Relaxed structures from a DFT study of the fcc Cu(111) / 7 atomic planes of N-terminated rock-salt TaN(111) / fcc Cu(111) junction

They can include metastable forms and reference structures, such as a clean host or a free molecule. Learned potentials proposed many of the starting structures, and made any amorphous part.

The stack (Cu126N36Ta27), relaxed in r2SCAN under constraints:
189
Lattice="9.1866 0 0 -4.5933 7.9558 0 0 0 41" pbc="T T F"
Cu 5.3 0.204 6.5
Cu 2.827 0.816 6.5
Cu 0.353 1.428 6.5
Cu 7.067 2.04 6.5
Cu 4.593 2.652 6.5
Cu 2.12 3.264 6.5
Cu -0.353 3.876 6.5
Cu 6.36 4.488 6.5
Cu 3.887 5.1 6.5
Cu 1.413 5.712 6.5
Cu -1.06 6.324 6.5
Cu -3.533 6.936 6.5
Cu 3.18 7.548 6.5
Cu 1.413 0.408 8.553
Cu 8.127 1.02 8.553
Cu 5.653 1.632 8.553
Cu 3.18 2.244 8.553
Cu 0.707 2.856 8.553
Cu -1.767 3.468 8.553
Cu 4.947 4.08 8.553
Cu 2.473 4.692 8.553
Cu 0 5.304 8.553
Cu -2.473 5.916 8.553
Cu 4.24 6.528 8.553
Cu 1.767 7.14 8.553
Cu -0.707 7.752 8.553
Cu 9.183 0 10.597
Cu 6.728 0.62 10.611
Cu 4.237 1.201 10.61
Cu 1.743 1.813 10.585
Cu -0.726 2.462 10.587
Cu 5.98 3.065 10.615
Cu 3.519 3.645 10.597
Cu 1.056 4.275 10.577
Cu -1.43 4.913 10.589
Cu 5.288 5.502 10.6
Cu 2.85 6.109 10.587
Cu 0.374 6.732 10.583
Cu -2.126 7.333 10.594
Cu 2.758 0.808 12.644
Cu 2.039 3.215 12.629
Cu -0.358 3.957 12.615
Cu 1.476 5.663 12.602
Cu -0.971 6.379 12.644
Cu 5.369 0.185 12.673
Cu 0.25 1.474 12.662
Cu 7.049 2.114 12.678
Cu 4.534 2.601 12.698
Cu 6.379 4.54 12.675
Cu 3.883 4.993 12.676
Cu -3.552 6.935 12.666
Cu 3.203 7.489 12.666
Cu 1.267 0.527 14.611
Cu 6.924 0.673 14.627
Cu 4.143 0.972 14.623
Cu 5.88 3.184 14.647
Cu -2.304 6.048 14.594
Cu 4.22 6.343 14.638
Cu 0.649 6.574 14.635
Cu -0.674 2.778 14.662
Cu 3.248 3.487 14.67
N 7.164 0.666 16.516
N 1.018 0.773 16.49
N 4.172 0.758 16.532
N -0.434 3.412 16.488
N 2.604 3.358 16.511
N 5.651 3.393 16.55
N -2.011 5.948 16.469
N 1.017 6.043 16.463
N 4.174 6.051 16.531
Ta -2.004 7.755 17.167
Ta 7.246 2.441 17.317
Ta 2.588 5.204 17.256
Ta 4.134 2.516 17.54
Ta -0.471 5.163 17.612
Ta 1.03 2.422 17.667
Ta 5.631 5.153 17.731
Ta 4.11 7.858 17.744
Ta 1.096 7.775 17.757
N -0.646 6.977 18.703
N -2.028 4.204 18.831
N 4 4.215 18.846
N 2.625 6.692 18.847
N -3.349 6.96 18.839
N 2.681 1.595 18.91
N 5.669 1.733 18.914
N -0.599 1.833 18.887
N 1.152 4.273 18.87
Ta 0.991 0.747 19.991
Ta 7.242 0.669 20.025
Ta 4.206 5.99 20.133
Ta 1.008 6.076 20.13
Ta 4.197 0.557 20.164
Ta 5.661 3.503 20.242
Ta -0.528 3.603 20.188
Ta -1.88 6.052 20.179
Ta 2.633 3.422 20.303
N 1.004 2.491 21.318
N 4.223 2.374 21.379
N 7.215 2.468 21.406
N 4.166 7.816 21.423
N -2.084 7.858 21.428
N 2.575 5.319 21.456
N 5.741 5.351 21.493
N 1.219 7.878 21.492
N -0.345 5.182 21.593
Ta 4.206 4.26 22.609
Ta -0.332 1.73 22.74
Ta 2.616 1.783 22.707
Ta -2.006 4.344 22.71
Ta -0.43 6.972 22.657
Ta 1.194 4.157 22.796
Ta 5.606 1.695 22.86
Ta -3.509 6.938 22.916
Ta 2.541 6.972 22.911
N 7.254 0.823 23.744
N 1.107 0.77 23.796
N -0.465 3.432 23.83
N 4.121 6.064 23.776
N 4.163 0.755 23.876
N 5.715 3.429 23.887
N -1.974 6.075 23.872
N 1.074 6.057 23.862
N 2.709 3.454 23.997
Cu 4.41 3.963 25.616
Cu 0.894 0.401 25.711
Cu 7.518 0.863 25.69
Cu 5.078 1.471 25.712
Cu 2.627 2.19 25.686
Cu 0.013 2.81 25.679
Cu 6.759 3.381 25.695
Cu 1.94 4.515 25.687
Cu -0.563 5.205 25.73
Cu -2.91 5.91 25.702
Cu 3.794 6.394 25.696
Cu 1.262 6.889 25.698
Cu -1.177 7.709 25.679
Cu 6.154 0.47 27.715
Cu 3.666 1.136 27.734
Cu 1.2 1.78 27.707
Cu -1.286 2.329 27.706
Cu 5.442 2.932 27.725
Cu 3.015 3.583 27.726
Cu 0.522 4.192 27.726
Cu -1.957 4.78 27.736
Cu 4.799 5.392 27.696
Cu 2.317 6.001 27.721
Cu -0.198 6.634 27.73
Cu -2.658 7.272 27.724
Cu 4.055 7.852 27.699
Cu 4.744 0.104 29.779
Cu 2.265 0.723 29.779
Cu -0.198 1.326 29.767
Cu 6.515 1.929 29.773
Cu 4.042 2.55 29.783
Cu 1.575 3.169 29.776
Cu -0.898 3.768 29.774
Cu 5.814 4.38 29.778
Cu 3.352 5.003 29.776
Cu 0.869 5.616 29.776
Cu -1.611 6.222 29.777
Cu 5.106 6.833 29.768
Cu 2.635 7.446 29.773
Cu 0.861 0.304 31.819
Cu 7.574 0.916 31.819
Cu 5.101 1.528 31.819
Cu 2.627 2.14 31.819
Cu 0.154 2.752 31.819
Cu 6.867 3.364 31.819
Cu 4.394 3.976 31.819
Cu 1.921 4.588 31.819
Cu -0.553 5.2 31.819
Cu -3.026 5.812 31.819
Cu 3.687 6.424 31.819
Cu 1.214 7.036 31.819
Cu -1.259 7.648 31.819
Cu 6.161 0.508 33.872
Cu 3.687 1.12 33.872
Cu 1.214 1.732 33.872
Cu -1.259 2.344 33.872
Cu 5.454 2.956 33.872
Cu 2.981 3.568 33.872
Cu 0.507 4.18 33.872
Cu -1.966 4.792 33.872
Cu 4.747 5.404 33.872
Cu 2.274 6.016 33.872
Cu -0.199 6.628 33.872
Cu -2.673 7.24 33.872
Cu 4.041 7.852 33.872

The stack (Cu128N36Ta27), relaxed in r2SCAN under constraints:
191
Lattice="9.1866 0 0 -4.5933 7.9558 0 0 0 41" pbc="T T F"
Cu 5.3 0.204 6.5
Cu 2.827 0.816 6.5
Cu 0.353 1.428 6.5
Cu 7.067 2.04 6.5
Cu 4.593 2.652 6.5
Cu 2.12 3.264 6.5
Cu -0.353 3.876 6.5
Cu 6.36 4.488 6.5
Cu 3.887 5.1 6.5
Cu 1.413 5.712 6.5
Cu -1.06 6.324 6.5
Cu -3.533 6.936 6.5
Cu 3.18 7.548 6.5
Cu 1.413 0.408 8.553
Cu 8.127 1.02 8.553
Cu 5.653 1.632 8.553
Cu 3.18 2.244 8.553
Cu 0.707 2.856 8.553
Cu -1.767 3.468 8.553
Cu 4.947 4.08 8.553
Cu 2.473 4.692 8.553
Cu 0 5.304 8.553
Cu -2.473 5.916 8.553
Cu 4.24 6.528 8.553
Cu 1.767 7.14 8.553
Cu -0.707 7.752 8.553
Cu 6.697 0.6 10.591
Cu 4.233 1.228 10.595
Cu 1.761 1.842 10.595
Cu -0.713 2.439 10.596
Cu 6.005 3.056 10.587
Cu 3.532 3.682 10.595
Cu 1.058 4.284 10.603
Cu -1.409 4.888 10.597
Cu 5.303 5.505 10.594
Cu 2.82 6.116 10.604
Cu 0.345 6.728 10.606
Cu -2.121 7.341 10.599
Cu 4.585 7.948 10.598
Cu 2.815 0.829 12.641
Cu 0.35 1.421 12.639
Cu 7.029 2.015 12.633
Cu 4.595 2.678 12.64
Cu 6.371 4.463 12.641
Cu -3.53 6.928 12.646
Cu 5.244 0.21 12.67
Cu 2.149 3.288 12.66
Cu -0.333 3.843 12.661
Cu 3.906 5.133 12.666
Cu 1.398 5.721 12.676
Cu -1.078 6.289 12.668
Cu 3.143 7.559 12.652
Cu -1.748 3.402 14.647
Cu 1.421 0.384 14.655
Cu 8.115 1.092 14.655
Cu 5.603 1.656 14.72
Cu 3.253 2.224 14.677
Cu 0.849 2.808 14.677
Cu 4.939 4.102 14.706
Cu 2.528 4.772 14.671
Cu -0.013 5.224 14.69
Cu -2.564 5.812 14.695
Cu 4.202 6.668 14.686
Cu 1.672 7.21 14.681
Cu -0.832 7.658 14.689
N 4.535 2.291 16.395
N 7.546 2.336 16.444
N 5.975 4.983 16.532
N 4.471 7.597 16.517
N -1.674 7.661 16.535
N 1.357 2.314 16.552
N -0.096 4.96 16.641
N 2.924 4.954 16.583
N 1.409 7.608 16.601
Ta -1.726 4.075 17.477
Ta 2.949 6.723 17.496
Ta -0.205 6.772 17.489
Ta -0.225 1.407 17.578
Ta 3.032 1.591 17.62
Ta 1.475 3.99 17.66
Ta 4.421 3.952 17.662
Ta 6.046 1.446 17.77
Ta -3.175 6.71 17.769
N 1.446 0.572 18.78
N 4.416 0.437 18.93
N 7.63 0.404 18.886
N -1.528 5.785 18.891
N -0.151 3.234 18.976
N 6.058 3.364 18.971
N 4.352 5.824 18.967
N 1.405 5.898 18.988
N 2.852 3.316 19.071
Ta 4.441 2.33 20.083
Ta 1.371 2.135 20.164
Ta 7.468 2.226 20.161
Ta 6.043 5.168 20.248
Ta -1.751 7.603 20.234
Ta 4.59 7.658 20.205
Ta 1.472 7.763 20.204
Ta -0.131 5.058 20.348
Ta 2.826 5.033 20.391
N 1.289 3.931 21.44
N 2.909 1.449 21.53
N -0.085 1.471 21.548
N 5.821 1.579 21.548
N -1.704 3.989 21.477
N 4.525 4.122 21.469
N 3.013 6.799 21.477
N -0.095 6.958 21.504
N -3.295 6.904 21.682
Ta 7.461 0.586 22.626
Ta -1.672 5.901 22.624
Ta 2.866 3.366 22.734
Ta 1.374 5.822 22.703
Ta 6 3.253 22.949
Ta -0.116 3.35 22.9
Ta 4.415 5.867 22.903
Ta 4.482 0.576 22.997
Ta 1.345 0.554 23.116
N 7.524 2.345 23.808
N 1.39 2.38 23.934
N 4.425 2.397 23.861
N -0.159 5.046 23.894
N 5.976 5.039 23.868
N -1.671 7.659 23.94
N 1.398 7.65 23.898
N 4.376 7.665 23.937
N 2.903 5.036 24.023
Cu 1.656 6.145 25.642
Cu 5.641 0.502 25.731
Cu 0.687 1.96 25.742
Cu 7.351 2.44 25.747
Cu 4.755 2.852 25.742
Cu 2.351 3.713 25.687
Cu -1.141 6.999 25.717
Cu 3.68 7.953 25.744
Cu -0.226 4.495 25.752
Cu -2.742 4.899 25.751
Cu 4.043 5.46 25.759
Cu 4.121 0.265 27.725
Cu 1.655 0.791 27.696
Cu -0.773 1.438 27.736
Cu 5.898 2.02 27.738
Cu 3.349 2.645 27.729
Cu 0.907 3.326 27.729
Cu -1.561 3.901 27.744
Cu 5.129 4.439 27.744
Cu 2.659 5.113 27.746
Cu 0.206 5.83 27.705
Cu -2.262 6.318 27.749
Cu 2.078 7.557 27.726
Cu 4.516 6.895 27.76
Cu 0.234 0.408 29.788
Cu 6.954 1.035 29.792
Cu 4.46 1.658 29.788
Cu 1.973 2.256 29.779
Cu -0.488 2.871 29.793
Cu 6.23 3.474 29.795
Cu 3.74 4.088 29.798
Cu 1.267 4.719 29.784
Cu -1.178 5.319 29.796
Cu 5.533 5.905 29.8
Cu 3.055 6.535 29.798
Cu 0.593 7.173 29.786
Cu -1.89 7.765 29.772
Cu 7.993 0.009 31.832
Cu 5.52 0.621 31.832
Cu 3.047 1.233 31.832
Cu 0.573 1.845 31.832
Cu 7.287 2.457 31.832
Cu 4.813 3.069 31.832
Cu 2.34 3.681 31.832
Cu -0.133 4.293 31.832
Cu -2.606 4.905 31.832
Cu 4.107 5.517 31.832
Cu 1.633 6.129 31.832
Cu -0.84 6.741 31.832
Cu -3.313 7.353 31.832
Cu 4.107 0.213 33.886
Cu 1.633 0.825 33.886
Cu 8.347 1.437 33.886
Cu 5.873 2.049 33.886
Cu 3.4 2.661 33.886
Cu 0.927 3.273 33.886
Cu -1.547 3.885 33.886
Cu 5.167 4.497 33.886
Cu 2.693 5.109 33.886
Cu 0.22 5.721 33.886
Cu -2.253 6.333 33.886
Cu 4.46 6.945 33.886
Cu 1.987 7.557 33.886

One of the parted halves (Cu65N36Ta27), relaxed in r2SCAN with the first 26 atoms held:
128
Lattice="9.1866 0 0 -4.5933 7.9558 0 0 0 41" pbc="T T F"
Cu 5.3 0.204 6.5
Cu 2.827 0.816 6.5
Cu 0.353 1.428 6.5
Cu 7.067 2.04 6.5
Cu 4.593 2.652 6.5
Cu 2.12 3.264 6.5
Cu -0.353 3.876 6.5
Cu 6.36 4.488 6.5
Cu 3.887 5.1 6.5
Cu 1.413 5.712 6.5
Cu -1.06 6.324 6.5
Cu -3.533 6.936 6.5
Cu 3.18 7.548 6.5
Cu 1.413 0.408 8.553
Cu 8.127 1.02 8.553
Cu 5.653 1.632 8.553
Cu 3.18 2.244 8.553
Cu 0.707 2.856 8.553
Cu -1.767 3.468 8.553
Cu 4.947 4.08 8.553
Cu 2.473 4.692 8.553
Cu 0 5.304 8.553
Cu -2.473 5.916 8.553
Cu 4.24 6.528 8.553
Cu 1.767 7.14 8.553
Cu -0.707 7.752 8.553
Cu -0.001 0.008 10.595
Cu 6.713 0.615 10.609
Cu 4.248 1.217 10.597
Cu 1.77 1.83 10.593
Cu -0.712 2.447 10.604
Cu 6.002 3.055 10.607
Cu 3.534 3.669 10.595
Cu 1.055 4.279 10.598
Cu -1.424 4.887 10.594
Cu 5.294 5.509 10.589
Cu 2.822 6.13 10.596
Cu 0.345 6.727 10.6
Cu -2.119 7.339 10.586
Cu 2.849 0.787 12.637
Cu 2.125 3.247 12.636
Cu 3.876 5.114 12.632
Cu 1.404 5.715 12.636
Cu -3.531 6.953 12.631
Cu 5.32 0.175 12.673
Cu 0.364 1.465 12.662
Cu 7.06 2.053 12.685
Cu 4.578 2.619 12.666
Cu -0.381 3.892 12.658
Cu 6.308 4.497 12.662
Cu -1.096 6.3 12.65
Cu 3.211 7.581 12.669
Cu 2.469 4.67 14.612
Cu 1.418 0.428 14.651
Cu 8.199 1.102 14.71
Cu 5.656 1.567 14.69
Cu 3.094 2.135 14.696
Cu 0.673 2.988 14.693
Cu -1.855 3.55 14.67
Cu 4.817 3.991 14.677
Cu -0.001 5.373 14.685
Cu -2.523 5.942 14.73
Cu 4.316 6.505 14.673
Cu 1.92 7.096 14.69
Cu -0.677 7.687 14.675
N -3.606 6.594 16.432
N 2.472 1.335 16.547
N 0.948 3.923 16.514
N 4.001 3.963 16.531
N -0.543 6.649 16.456
N -0.576 1.342 16.642
N 5.545 1.304 16.635
N -2.024 3.981 16.575
N 2.467 6.587 16.566
Ta 5.591 3.132 17.385
Ta 0.958 0.288 17.552
Ta 7.11 0.345 17.557
Ta 3.943 0.373 17.628
Ta 2.503 3.138 17.649
Ta 0.873 5.685 17.574
Ta -0.58 3.113 17.737
Ta 4.076 5.8 17.723
Ta -2.044 5.763 17.776
N 4.065 2.166 18.929
N 7.012 2.205 18.932
N 5.445 4.679 18.861
N 2.431 4.822 18.88
N 0.983 7.598 18.949
N 1.003 2.214 18.95
N -0.382 4.792 19.014
N -2.148 7.728 18.993
N 4.007 7.692 18.964
Ta -2.116 4.124 20.078
Ta -3.638 6.59 20.054
Ta -0.608 6.636 20.082
Ta 2.54 6.555 20.086
Ta 5.603 1.43 20.319
Ta -0.571 1.456 20.318
Ta 3.95 3.942 20.271
Ta 2.437 1.518 20.389
Ta 1.099 3.874 20.419
N 0.983 0.336 21.4
N 7.045 0.311 21.463
N 4.024 0.375 21.46
N -0.619 3.279 21.457
N 5.623 3.323 21.496
N -2.113 5.787 21.45
N 0.94 5.818 21.452
N 4.124 5.798 21.477
N 1.939 2.782 22.106
Ta 7.123 2.232 22.65
Ta 4.005 2.292 22.66
Ta 2.574 4.792 22.672
Ta 4.051 7.645 22.837
Ta -0.499 4.825 22.94
Ta -2.045 7.604 22.935
Ta 1.047 7.562 23.034
Ta 5.584 4.875 23.063
N 5.613 1.378 23.712
N 2.582 6.667 23.736
N -0.504 1.408 23.826
N -2.047 4.037 23.823
N 4.043 4.026 23.815
N -3.604 6.708 23.777
N -0.559 6.654 23.76
Ta 1.157 2.341 23.959
N 0.988 4.26 24.044
N 2.719 1.228 24.056

One of the parted halves (Cu65), relaxed in r2SCAN with the first 26 atoms held:
65
Lattice="9.1866 0 0 -4.5933 7.9558 0 0 0 41" pbc="T T F"
Cu 3.263 0.562 32.022
Cu 0.79 1.174 32.022
Cu 7.503 1.786 32.022
Cu 5.03 2.398 32.022
Cu 2.556 3.01 32.022
Cu 0.083 3.622 32.022
Cu -2.39 4.234 32.022
Cu 4.323 4.846 32.022
Cu 1.85 5.458 32.022
Cu -0.624 6.07 32.022
Cu -3.097 6.682 32.022
Cu 3.616 7.294 32.022
Cu 1.143 7.906 32.022
Cu 1.85 0.154 34.076
Cu 8.563 0.766 34.076
Cu 6.09 1.378 34.076
Cu 3.616 1.99 34.076
Cu 1.143 2.602 34.076
Cu -1.33 3.214 34.076
Cu 5.383 3.826 34.076
Cu 2.91 4.438 34.076
Cu 0.436 5.05 34.076
Cu -2.037 5.662 34.076
Cu 4.676 6.274 34.076
Cu 2.203 6.886 34.076
Cu -0.27 7.498 34.076
Cu 3.263 0.56 25.902
Cu 0.79 1.172 25.901
Cu 7.503 1.784 25.901
Cu 5.028 2.395 25.904
Cu 2.556 3.007 25.903
Cu 0.081 3.62 25.901
Cu -2.391 4.232 25.897
Cu 4.322 4.844 25.903
Cu 1.849 5.456 25.902
Cu -0.625 6.068 25.899
Cu -3.098 6.68 25.9
Cu 3.615 7.293 25.9
Cu 1.143 7.903 25.903
Cu 1.85 0.151 27.93
Cu 8.564 0.765 27.93
Cu 6.091 1.375 27.931
Cu 3.615 1.987 27.931
Cu 1.142 2.6 27.93
Cu -1.332 3.213 27.929
Cu 5.383 3.825 27.93
Cu 2.91 4.436 27.931
Cu 0.435 5.048 27.93
Cu -2.039 5.66 27.927
Cu 4.675 6.274 27.93
Cu 2.203 6.883 27.931
Cu -0.27 7.496 27.93
Cu 7.149 0.359 29.977
Cu 4.674 0.969 29.977
Cu 2.201 1.581 29.977
Cu -0.272 2.195 29.977
Cu 6.441 2.806 29.977
Cu 3.969 3.417 29.976
Cu 1.495 4.029 29.977
Cu -0.979 4.641 29.976
Cu 5.735 5.254 29.977
Cu 3.263 5.865 29.978
Cu 0.789 6.477 29.977
Cu -1.684 7.088 29.976
Cu -4.156 7.701 29.977
